Relaxed structures from a DFT study of Ti substituting for Ir at the Σ5 (310)[001] symmetric tilt grain boundary in CsCl-type IrAl

They can include metastable forms and reference structures, such as a clean host or a free molecule. Learned potentials proposed many of the starting structures, and made any amorphous part.

A periodic cell (Al78Ir77Ti), relaxed in r2SCAN with the first 24 atoms held:
156
Lattice="8.9808 0 0 0 9.4666 0 0 0 25.6128" pbc="T T T"
Al 1.497 4.186 0
Al 4.49 4.186 0
Al 7.484 4.186 0
Ir 0 9.082 0
Ir 2.994 9.082 0
Ir 5.987 9.082 0
Al 1.497 1.358 1.299
Al 4.49 1.358 1.299
Al 7.484 1.358 1.299
Ir 0 6.044 1.29
Ir 2.994 6.044 1.29
Ir 5.987 6.044 1.29
Al 1.497 7.976 1.957
Al 4.49 7.976 1.957
Al 7.484 7.976 1.957
Al 1.497 7.976 23.656
Al 4.49 7.976 23.656
Al 7.484 7.976 23.656
Al 1.497 1.358 24.313
Al 4.49 1.358 24.313
Al 7.484 1.358 24.313
Ir 0 6.044 24.323
Ir 2.994 6.044 24.323
Ir 5.987 6.044 24.323
Ir 0.002 3.254 2.095
Ir 2.995 3.255 2.091
Ir 5.989 3.255 2.092
Ir 0.001 0.38 3.076
Ir 2.994 0.382 3.081
Ir 5.988 0.382 3.08
Al 1.496 5.166 3.079
Al 4.491 5.166 3.078
Al 7.485 5.166 3.079
Al 1.497 2.342 3.992
Al 4.491 2.342 3.992
Al 7.486 2.342 3.992
Ir 0 7.069 4.046
Ir 2.994 7.071 4.043
Ir 5.988 7.071 4.043
Ir 0 4.218 4.996
Ir 2.993 4.218 4.987
Ir 5.988 4.218 4.987
Al 1.496 8.93 4.977
Al 4.491 8.931 4.978
Al 7.485 8.93 4.977
Ir 0 1.379 5.898
Ir 2.993 1.379 5.898
Ir 5.989 1.379 5.899
Al 1.5 6.129 5.907
Al 4.491 6.13 5.902
Al 7.481 6.129 5.906
Al 1.492 3.265 6.882
Al 4.491 3.271 6.874
Al 7.49 3.265 6.883
Ir 0.001 8.018 6.891
Ir 2.995 8.015 6.889
Ir 5.988 8.015 6.889
Al 1.493 0.465 7.807
Al 4.491 0.463 7.803
Al 7.489 0.466 7.808
Ir 0 5.186 7.803
Ir 3.001 5.178 7.802
Ir 5.982 5.178 7.803
Ir 2.999 2.328 8.744
Ir 5.983 2.328 8.745
Ir 0.001 2.336 8.811
Al 4.491 7.04 8.797
Al 1.496 7.051 8.805
Al 7.485 7.051 8.805
Al 1.504 4.262 9.666
Al 7.478 4.26 9.669
Ir 0 8.986 9.698
Ir 3.007 8.998 9.697
Ir 5.976 8.999 9.697
Al 4.49 4.221 9.754
Al 1.556 1.347 10.75
Ir 2.999 6.149 10.722
Ir 5.979 6.149 10.722
Ir 8.978 6.07 10.737
Al 7.428 1.351 10.753
Al 4.491 1.479 10.849
Ir 2.874 3.367 11.5
Ir 6.103 3.367 11.499
Al 1.502 8.05 11.503
Al 7.48 8.049 11.503
Al 4.492 8.077 11.513
Ti 0.009 3.325 11.792
Ir 0.003 0.332 12.709
Ir 2.999 0.394 12.78
Ir 5.987 0.391 12.779
Al 4.493 5.25 12.813
Al 1.557 5.417 12.88
Al 7.429 5.414 12.878
Ir 2.974 3.476 14.099
Ir 6.011 3.476 14.099
Ir 0 3.583 14.107
Al 1.51 8.162 14.116
Al 4.492 8.172 14.119
Al 7.474 8.162 14.116
Al 1.46 1.538 14.701
Al 4.493 1.54 14.739
Al 7.523 1.537 14.702
Ir 3.004 6.271 14.925
Ir 5.98 6.271 14.924
Ir 0.002 6.285 14.958
Al 4.492 4.336 15.897
Al 1.529 4.363 15.94
Al 7.455 4.363 15.941
Ir 0.002 9.142 15.886
Ir 2.993 9.136 15.898
Ir 5.991 9.137 15.899
Al 1.503 7.17 16.825
Al 4.492 7.173 16.825
Al 7.481 7.17 16.825
Ir 0.002 2.429 16.851
Ir 2.994 2.426 16.853
Ir 5.989 2.426 16.853
Al 1.494 0.558 17.795
Al 4.492 0.556 17.797
Al 7.49 0.558 17.795
Ir 0.001 5.268 17.813
Ir 3.003 5.274 17.819
Ir 5.981 5.274 17.818
Al 1.496 3.343 18.726
Al 4.491 3.342 18.723
Al 7.486 3.343 18.725
Ir 0.001 8.098 18.723
Ir 2.994 8.101 18.724
Ir 5.989 8.1 18.725
Ir 0.001 1.44 19.721
Ir 2.993 1.443 19.712
Ir 5.989 1.443 19.712
Al 1.497 6.19 19.706
Al 4.491 6.194 19.712
Al 7.486 6.19 19.706
Ir 0 4.269 20.621
Ir 2.994 4.269 20.623
Ir 5.987 4.269 20.622
Al 1.496 8.986 20.636
Al 4.491 8.987 20.635
Al 7.486 8.986 20.636
Al 1.497 2.381 21.621
Al 4.491 2.381 21.618
Al 7.484 2.381 21.621
Ir 0 7.11 21.572
Ir 2.993 7.112 21.571
Ir 5.988 7.112 21.571
Ir 0 0.404 22.538
Ir 2.994 0.407 22.532
Ir 5.987 0.407 22.532
Al 1.497 5.188 22.528
Al 4.491 5.19 22.528
Al 7.485 5.188 22.528
Ir 0 3.266 23.524
Ir 2.995 3.267 23.524
Ir 5.986 3.267 23.524

A periodic cell (Al78Ir77Ti), relaxed in r2SCAN with the first 24 atoms held:
156
Lattice="8.9808 0 0 0 9.4666 0 0 0 25.6128" pbc="T T T"
Al 1.497 4.186 0
Al 4.49 4.186 0
Al 7.484 4.186 0
Ir 0 9.082 0
Ir 2.994 9.082 0
Ir 5.987 9.082 0
Al 1.497 1.358 1.299
Al 4.49 1.358 1.299
Al 7.484 1.358 1.299
Ir 0 6.044 1.29
Ir 2.994 6.044 1.29
Ir 5.987 6.044 1.29
Al 1.497 7.976 1.957
Al 4.49 7.976 1.957
Al 7.484 7.976 1.957
Al 1.497 7.976 23.656
Al 4.49 7.976 23.656
Al 7.484 7.976 23.656
Al 1.497 1.358 24.313
Al 4.49 1.358 24.313
Al 7.484 1.358 24.313
Ir 0 6.044 24.323
Ir 2.994 6.044 24.323
Ir 5.987 6.044 24.323
Ir 0.001 3.262 2.085
Ir 2.994 3.261 2.086
Ir 5.988 3.261 2.086
Ir 0 0.393 3.073
Ir 2.994 0.392 3.075
Ir 5.987 0.392 3.075
Al 1.496 5.18 3.078
Al 4.491 5.18 3.078
Al 7.485 5.18 3.078
Al 1.497 2.361 3.986
Al 4.491 2.361 3.986
Al 7.485 2.361 3.986
Ir 0 7.09 4.04
Ir 2.995 7.09 4.043
Ir 5.987 7.09 4.043
Ir 0 4.245 4.981
Ir 2.994 4.246 4.979
Ir 5.988 4.246 4.98
Al 1.496 8.953 4.976
Al 4.491 8.953 4.978
Al 7.486 8.954 4.976
Ir 0 1.41 5.881
Ir 2.995 1.409 5.886
Ir 5.987 1.409 5.886
Al 1.496 6.159 5.909
Al 4.491 6.158 5.911
Al 7.486 6.159 5.909
Al 1.501 3.314 6.865
Al 4.491 3.319 6.86
Al 7.481 3.314 6.865
Ir 0.001 8.053 6.884
Ir 2.995 8.051 6.89
Ir 5.987 8.051 6.889
Al 1.495 0.503 7.798
Al 4.491 0.503 7.801
Al 7.488 0.503 7.798
Ir 0.001 5.226 7.801
Ir 2.992 5.22 7.803
Ir 5.991 5.221 7.804
Ir 0.001 2.393 8.7
Ir 3.005 2.383 8.724
Ir 5.977 2.383 8.724
Al 1.487 7.104 8.809
Al 4.491 7.085 8.806
Al 7.495 7.104 8.809
Al 1.485 4.301 9.729
Al 4.492 4.293 9.726
Al 7.498 4.301 9.729
Ir 0.001 9.079 9.702
Ir 3.007 9.052 9.691
Ir 5.975 9.052 9.691
Al 1.569 1.493 10.673
Al 7.415 1.493 10.672
Ir 0 6.212 10.736
Ir 2.994 6.204 10.716
Ir 5.989 6.204 10.717
Al 4.492 1.475 10.862
Ir 0.002 3.293 11.475
Ir 2.994 3.412 11.514
Ir 5.989 3.412 11.514
Al 1.484 8.133 11.51
Al 4.492 8.125 11.512
Al 7.5 8.133 11.51
Ir 2.95 0.408 12.805
Ir 6.038 0.408 12.806
Ti 0.001 0.87 12.807
Al 1.431 5.207 12.808
Al 7.554 5.207 12.807
Al 4.492 5.275 12.807
Ir 0.001 3.298 14.138
Ir 2.994 3.417 14.101
Ir 5.989 3.417 14.101
Al 1.484 8.135 14.104
Al 4.491 8.127 14.102
Al 7.5 8.135 14.104
Al 4.492 1.477 14.748
Al 1.569 1.497 14.94
Al 7.415 1.497 14.94
Ir 0.001 6.216 14.878
Ir 2.994 6.209 14.899
Ir 5.989 6.209 14.898
Al 1.485 4.305 15.886
Al 4.491 4.297 15.889
Al 7.499 4.305 15.886
Ir 0.002 9.084 15.911
Ir 3.007 9.056 15.922
Ir 5.976 9.056 15.923
Al 1.487 7.107 16.804
Al 4.492 7.088 16.808
Al 7.495 7.107 16.804
Ir 0.001 2.396 16.913
Ir 3.006 2.387 16.889
Ir 5.978 2.387 16.889
Al 1.495 0.505 17.816
Al 4.492 0.506 17.812
Al 7.488 0.505 17.815
Ir 0.001 5.228 17.813
Ir 2.992 5.223 17.811
Ir 5.991 5.223 17.81
Al 1.501 3.317 18.748
Al 7.481 3.317 18.748
Ir 0.001 8.055 18.729
Ir 2.995 8.053 18.724
Ir 5.988 8.053 18.724
Al 4.491 3.322 18.754
Ir 0.001 1.412 19.732
Ir 2.995 1.41 19.727
Ir 5.987 1.41 19.727
Al 1.496 6.16 19.704
Al 4.491 6.159 19.702
Al 7.486 6.16 19.705
Ir 0 4.246 20.633
Ir 2.993 4.247 20.634
Ir 5.988 4.247 20.634
Al 1.495 8.954 20.637
Al 4.491 8.954 20.634
Al 7.486 8.955 20.637
Al 1.496 2.362 21.627
Al 4.491 2.362 21.627
Al 7.485 2.362 21.627
Ir 0 7.09 21.573
Ir 2.994 7.09 21.57
Ir 5.987 7.09 21.57
Ir 0 0.393 22.539
Ir 2.994 0.392 22.537
Ir 5.987 0.392 22.537
Al 1.496 5.18 22.535
Al 4.491 5.18 22.535
Al 7.485 5.18 22.535
Ir 0.001 3.261 23.528
Ir 2.994 3.261 23.527
Ir 5.988 3.261 23.527

A periodic cell (Al78Ir77Ti), relaxed in r2SCAN with the first 24 atoms held:
156
Lattice="8.9808 0 0 0 9.4666 0 0 0 25.6128" pbc="T T T"
Al 1.497 4.186 0
Al 4.49 4.186 0
Al 7.484 4.186 0
Ir 0 9.082 0
Ir 2.994 9.082 0
Ir 5.987 9.082 0
Al 1.497 1.358 1.299
Al 4.49 1.358 1.299
Al 7.484 1.358 1.299
Ir 0 6.044 1.29
Ir 2.994 6.044 1.29
Ir 5.987 6.044 1.29
Al 1.497 7.976 1.957
Al 4.49 7.976 1.957
Al 7.484 7.976 1.957
Al 1.497 7.976 23.656
Al 4.49 7.976 23.656
Al 7.484 7.976 23.656
Al 1.497 1.358 24.313
Al 4.49 1.358 24.313
Al 7.484 1.358 24.313
Ir 0 6.044 24.323
Ir 2.994 6.044 24.323
Ir 5.987 6.044 24.323
Ir 0.001 3.266 2.096
Ir 2.994 3.265 2.091
Ir 5.99 3.265 2.092
Ir 0 0.403 3.087
Ir 2.993 0.402 3.08
Ir 5.989 0.402 3.08
Al 1.497 5.185 3.084
Al 4.491 5.184 3.083
Al 7.485 5.185 3.084
Al 1.497 2.371 3.994
Al 4.491 2.371 3.994
Al 7.486 2.371 3.995
Ir 0 7.1 4.045
Ir 2.99 7.1 4.036
Ir 5.991 7.1 4.036
Ir 0.001 4.258 5.005
Ir 2.992 4.258 4.992
Ir 5.99 4.258 4.992
Al 1.497 8.971 4.98
Al 4.491 8.97 4.972
Al 7.484 8.971 4.98
Ir 0 1.434 5.916
Ir 2.989 1.428 5.895
Ir 5.993 1.428 5.895
Al 1.493 6.173 5.913
Al 4.491 6.181 5.891
Al 7.489 6.173 5.913
Al 1.495 3.331 6.895
Al 4.491 3.322 6.881
Al 7.487 3.331 6.895
Ir 0.001 8.08 6.888
Ir 2.993 8.067 6.873
Ir 5.99 8.067 6.874
Al 1.486 0.529 7.822
Al 4.492 0.522 7.776
Al 7.496 0.529 7.822
Ir 0.001 5.266 7.843
Ir 3.013 5.251 7.794
Ir 5.968 5.252 7.794
Ir 3.004 2.389 8.747
Ir 5.978 2.389 8.747
Ir 0 2.405 8.799
Al 1.5 7.146 8.8
Al 4.49 7.123 8.816
Al 7.482 7.145 8.803
Al 1.58 4.289 9.647
Al 7.401 4.291 9.648
Al 4.49 4.339 9.734
Ir 0.001 9.066 9.746
Ir 3.016 9.103 9.664
Ir 5.967 9.103 9.665
Ir 2.939 6.255 10.719
Ir 6.036 6.252 10.718
Al 1.486 1.517 10.879
Al 4.491 1.487 10.877
Al 7.495 1.516 10.88
Ti 0.005 6.1 10.917
Ir 2.996 3.425 11.506
Ir 5.986 3.425 11.506
Ir 8.98 3.666 11.487
Al 4.491 8.164 11.503
Al 1.621 8.261 11.515
Al 7.363 8.255 11.515
Al 4.493 5.27 12.816
Ir 0.003 0.373 12.864
Ir 3.008 0.446 12.919
Ir 5.98 0.447 12.917
Al 1.666 5.213 12.964
Al 7.317 5.216 12.962
Ir 0.001 3.361 14.081
Ir 3.018 3.368 14.133
Ir 5.967 3.368 14.133
Al 1.519 8.059 14.088
Al 4.493 8.088 14.108
Al 7.466 8.059 14.088
Al 1.493 1.457 14.8
Al 7.491 1.456 14.8
Al 4.493 1.446 14.851
Ir 0.002 6.159 14.863
Ir 3.016 6.179 14.952
Ir 5.968 6.179 14.951
Al 1.499 4.252 15.888
Al 4.492 4.257 15.928
Al 7.484 4.252 15.888
Ir 0.002 9.024 15.885
Ir 2.993 9.031 15.918
Ir 5.992 9.031 15.918
Al 1.491 7.078 16.81
Al 4.492 7.091 16.848
Al 7.492 7.077 16.81
Ir 0.002 2.348 16.86
Ir 2.993 2.346 16.883
Ir 5.991 2.346 16.883
Al 1.493 0.48 17.799
Al 4.492 0.482 17.81
Al 7.49 0.48 17.799
Ir 0.002 5.2 17.787
Ir 2.991 5.199 17.818
Ir 5.993 5.199 17.819
Al 1.497 3.289 18.735
Al 4.492 3.289 18.742
Al 7.486 3.289 18.735
Ir 0.001 8.034 18.717
Ir 2.991 8.037 18.727
Ir 5.992 8.037 18.727
Ir 0.001 1.394 19.713
Ir 2.992 1.392 19.721
Ir 5.99 1.392 19.721
Al 1.496 6.141 19.703
Al 4.491 6.141 19.707
Al 7.486 6.141 19.703
Ir 0 4.232 20.618
Ir 2.993 4.23 20.629
Ir 5.989 4.23 20.63
Al 1.496 8.943 20.636
Al 4.491 8.943 20.637
Al 7.486 8.943 20.636
Al 4.491 2.349 21.622
Al 1.498 2.351 21.621
Al 7.484 2.351 21.621
Ir 0 7.08 21.566
Ir 2.993 7.08 21.568
Ir 5.988 7.08 21.568
Ir 0 0.388 22.532
Ir 2.993 0.386 22.535
Ir 5.988 0.386 22.535
Al 1.497 5.172 22.534
Al 4.491 5.173 22.534
Al 7.484 5.172 22.534
Ir 0.001 3.257 23.521
Ir 2.994 3.257 23.522
Ir 5.987 3.257 23.523

A periodic cell (Al78Ir77Ti), relaxed in r2SCAN with the first 24 atoms held:
156
Lattice="8.9808 0 0 0 9.4666 0 0 0 25.6128" pbc="T T T"
Al 1.497 4.186 0
Al 4.49 4.186 0
Al 7.484 4.186 0
Ir 0 9.082 0
Ir 2.994 9.082 0
Ir 5.987 9.082 0
Al 1.497 1.358 1.299
Al 4.49 1.358 1.299
Al 7.484 1.358 1.299
Ir 0 6.044 1.29
Ir 2.994 6.044 1.29
Ir 5.987 6.044 1.29
Al 1.497 7.976 1.957
Al 4.49 7.976 1.957
Al 7.484 7.976 1.957
Al 1.497 7.976 23.656
Al 4.49 7.976 23.656
Al 7.484 7.976 23.656
Al 1.497 1.358 24.313
Al 4.49 1.358 24.313
Al 7.484 1.358 24.313
Ir 0 6.044 24.323
Ir 2.994 6.044 24.323
Ir 5.987 6.044 24.323
Ir 0.001 3.264 2.09
Ir 2.993 3.264 2.086
Ir 5.99 3.264 2.086
Ir 0 0.4 3.084
Ir 2.993 0.398 3.076
Ir 5.989 0.398 3.076
Al 1.496 5.18 3.085
Al 4.49 5.18 3.085
Al 7.485 5.18 3.085
Al 1.495 2.369 3.991
Al 4.491 2.377 3.977
Al 7.487 2.37 3.991
Ir 0 7.096 4.04
Ir 2.993 7.092 4.039
Ir 5.988 7.092 4.039
Ir 2.991 4.247 4.994
Ir 5.991 4.247 4.994
Ir 0 4.251 4.998
Al 1.492 8.954 4.98
Al 4.49 8.958 4.968
Al 7.489 8.954 4.98
Ir 0 1.43 5.899
Ir 3.007 1.425 5.88
Ir 5.975 1.425 5.88
Al 4.49 6.149 5.903
Al 1.489 6.171 5.911
Al 7.492 6.171 5.911
Al 1.484 3.314 6.914
Al 4.491 3.316 6.898
Al 7.498 3.314 6.914
Ir 3.013 8.045 6.872
Ir 5.969 8.046 6.872
Ir 0 8.075 6.919
Al 1.584 0.511 7.724
Al 7.398 0.511 7.725
Al 4.491 0.512 7.829
Ir 0 5.228 7.811
Ir 2.991 5.232 7.811
Ir 5.991 5.232 7.811
Ir 0.001 2.239 8.828
Ir 2.996 2.391 8.768
Ir 5.986 2.392 8.768
Al 1.508 7.111 8.803
Al 4.491 7.131 8.818
Al 7.473 7.112 8.803
Al 1.488 4.306 9.725
Al 4.491 4.324 9.708
Al 7.494 4.307 9.725
Ir 2.962 9.078 9.696
Ir 6.018 9.078 9.697
Ti 0.002 9.28 9.682
Ir 2.998 6.239 10.729
Ir 5.981 6.24 10.73
Ir -0.001 6.257 10.7
Al 4.491 1.483 10.874
Al 1.61 1.523 11.012
Al 7.373 1.523 11.012
Ir 0.001 3.434 11.511
Ir 3.019 3.474 11.526
Ir 5.963 3.474 11.525
Al 1.522 8.144 11.534
Al 7.462 8.145 11.534
Al 4.49 8.181 11.502
Ir 0.003 0.392 12.831
Al 1.491 5.279 12.807
Al 4.492 5.31 12.832
Al 7.493 5.279 12.807
Ir 3.017 0.423 12.938
Ir 5.969 0.423 12.938
Ir 0.001 3.407 14.107
Ir 2.996 3.422 14.113
Ir 5.988 3.422 14.113
Al 1.501 8.11 14.129
Al 4.492 8.096 14.126
Al 7.482 8.11 14.128
Al 1.501 1.493 14.807
Al 4.492 1.502 14.829
Al 7.483 1.493 14.807
Ir 0.001 6.2 14.898
Ir 2.995 6.199 14.918
Ir 5.987 6.199 14.917
Al 1.496 4.287 15.9
Al 4.492 4.286 15.905
Al 7.487 4.287 15.9
Ir 0.001 9.071 15.909
Ir 2.996 9.06 15.924
Ir 5.987 9.06 15.924
Al 1.495 7.1 16.815
Al 4.491 7.099 16.82
Al 7.487 7.1 16.815
Ir 0.001 2.379 16.874
Ir 2.993 2.375 16.878
Ir 5.99 2.375 16.878
Al 1.497 0.505 17.808
Al 4.492 0.505 17.812
Al 7.486 0.505 17.808
Ir 0.001 5.221 17.809
Ir 2.994 5.219 17.814
Ir 5.99 5.219 17.814
Al 1.497 3.309 18.74
Al 4.491 3.309 18.74
Al 7.485 3.309 18.74
Ir 0.001 8.054 18.72
Ir 2.994 8.053 18.724
Ir 5.988 8.053 18.725
Ir 0.001 1.408 19.72
Ir 2.994 1.408 19.723
Ir 5.988 1.408 19.723
Al 1.497 6.156 19.705
Al 4.491 6.156 19.705
Al 7.485 6.156 19.705
Ir 0 4.242 20.628
Ir 2.994 4.242 20.629
Ir 5.987 4.242 20.629
Al 1.497 8.954 20.636
Al 4.491 8.954 20.636
Al 7.484 8.954 20.636
Al 1.497 2.36 21.624
Al 4.491 2.36 21.624
Al 7.484 2.36 21.624
Ir 0 7.089 21.568
Ir 2.994 7.089 21.569
Ir 5.987 7.089 21.569
Ir 0 0.393 22.534
Ir 2.994 0.392 22.535
Ir 5.987 0.392 22.536
Al 1.497 5.178 22.533
Al 4.491 5.178 22.533
Al 7.484 5.178 22.533
Ir 0.001 3.26 23.526
Ir 2.994 3.26 23.525
Ir 5.988 3.26 23.525

A periodic cell (Al78Ir77Ti, net moment 1 μB), relaxed in r2SCAN with the first 24 atoms held:
156
Lattice="8.9808 0 0 0 9.4666 0 0 0 25.6128" pbc="T T T"
Al 1.497 4.186 0
Al 4.49 4.186 0
Al 7.484 4.186 0
Ir 0 9.082 0
Ir 2.994 9.082 0
Ir 5.987 9.082 0
Al 1.497 1.358 1.299
Al 4.49 1.358 1.299
Al 7.484 1.358 1.299
Ir 0 6.044 1.29
Ir 2.994 6.044 1.29
Ir 5.987 6.044 1.29
Al 1.497 7.976 1.957
Al 4.49 7.976 1.957
Al 7.484 7.976 1.957
Al 1.497 7.976 23.656
Al 4.49 7.976 23.656
Al 7.484 7.976 23.656
Al 1.497 1.358 24.313
Al 4.49 1.358 24.313
Al 7.484 1.358 24.313
Ir 0 6.044 24.323
Ir 2.994 6.044 24.323
Ir 5.987 6.044 24.323
Ir 0.001 3.262 2.086
Ir 2.995 3.262 2.086
Ir 5.988 3.262 2.086
Ir 0 0.393 3.074
Ir 2.994 0.393 3.075
Ir 5.987 0.392 3.075
Al 1.496 5.18 3.079
Al 4.491 5.18 3.079
Al 7.485 5.18 3.079
Al 1.497 2.361 3.987
Al 4.491 2.361 3.987
Al 7.485 2.361 3.987
Ir 0 7.09 4.04
Ir 2.995 7.09 4.043
Ir 5.987 7.09 4.043
Ir 0 4.246 4.982
Ir 2.994 4.246 4.98
Ir 5.988 4.246 4.981
Al 1.496 8.954 4.977
Al 4.491 8.954 4.979
Al 7.486 8.954 4.976
Ir 0 1.411 5.882
Ir 2.995 1.409 5.887
Ir 5.987 1.409 5.887
Al 1.496 6.16 5.909
Al 4.491 6.159 5.912
Al 7.485 6.16 5.909
Al 1.501 3.314 6.868
Al 4.491 3.318 6.863
Al 7.481 3.314 6.868
Ir 0.001 8.053 6.883
Ir 2.995 8.052 6.891
Ir 5.987 8.052 6.89
Al 1.494 0.503 7.8
Al 4.491 0.505 7.802
Al 7.489 0.503 7.8
Ir 0.001 5.227 7.802
Ir 2.992 5.221 7.804
Ir 5.991 5.221 7.804
Ir 0.001 2.393 8.702
Ir 3.004 2.383 8.727
Ir 5.979 2.383 8.727
Al 1.487 7.106 8.81
Al 4.491 7.086 8.806
Al 7.495 7.106 8.81
Al 1.485 4.303 9.729
Al 4.492 4.29 9.726
Al 7.499 4.303 9.729
Ir 0.001 9.079 9.702
Ir 3.008 9.054 9.692
Ir 5.975 9.054 9.691
Al 1.562 1.491 10.687
Al 7.422 1.491 10.688
Ir 0 6.22 10.741
Ir 2.995 6.202 10.716
Ir 5.988 6.202 10.715
Al 4.492 1.475 10.864
Ir 0.002 3.311 11.473
Ir 2.992 3.412 11.514
Ir 5.991 3.412 11.514
Al 1.491 8.134 11.508
Al 4.492 8.122 11.511
Al 7.492 8.134 11.508
Ir 2.963 0.395 12.805
Ir 6.024 0.395 12.806
Ti 0.003 0.861 12.806
Al 1.433 5.211 12.807
Al 7.551 5.211 12.807
Al 4.493 5.271 12.807
Ir 0.001 3.315 14.14
Ir 2.992 3.416 14.101
Ir 5.991 3.417 14.101
Al 1.492 8.136 14.106
Al 4.492 8.124 14.103
Al 7.492 8.136 14.106
Al 4.492 1.477 14.745
Al 1.562 1.495 14.925
Al 7.422 1.494 14.925
Ir 0.001 6.224 14.873
Ir 2.994 6.207 14.899
Ir 5.988 6.207 14.898
Al 1.484 4.307 15.886
Al 4.491 4.294 15.889
Al 7.499 4.307 15.886
Ir 0.002 9.083 15.911
Ir 3.008 9.058 15.922
Ir 5.975 9.058 15.922
Al 1.487 7.109 16.803
Al 4.491 7.089 16.807
Al 7.495 7.109 16.803
Ir 0.001 2.397 16.911
Ir 3.004 2.386 16.886
Ir 5.979 2.386 16.886
Al 1.494 0.506 17.813
Al 4.492 0.508 17.811
Al 7.489 0.506 17.813
Ir 0.001 5.23 17.813
Ir 2.992 5.224 17.81
Ir 5.991 5.224 17.81
Al 1.501 3.317 18.746
Al 4.491 3.321 18.75
Al 7.481 3.317 18.745
Ir 0.001 8.055 18.73
Ir 2.995 8.054 18.723
Ir 5.987 8.054 18.723
Ir 0.001 1.412 19.731
Ir 2.995 1.41 19.726
Ir 5.987 1.411 19.726
Al 1.497 6.161 19.704
Al 4.491 6.16 19.701
Al 7.485 6.161 19.704
Ir 0 4.246 20.632
Ir 2.993 4.247 20.633
Ir 5.987 4.247 20.633
Al 1.495 8.955 20.636
Al 4.491 8.955 20.634
Al 7.486 8.955 20.636
Al 1.497 2.362 21.626
Al 4.491 2.362 21.626
Al 7.485 2.362 21.626
Ir 0 7.091 21.573
Ir 2.994 7.091 21.57
Ir 5.987 7.09 21.57
Ir 0 0.393 22.539
Ir 2.994 0.392 22.537
Ir 5.987 0.392 22.537
Al 1.496 5.18 22.534
Al 4.491 5.18 22.534
Al 7.485 5.18 22.534
Ir 0.001 3.261 23.527
Ir 2.994 3.261 23.527
Ir 5.988 3.261 23.527
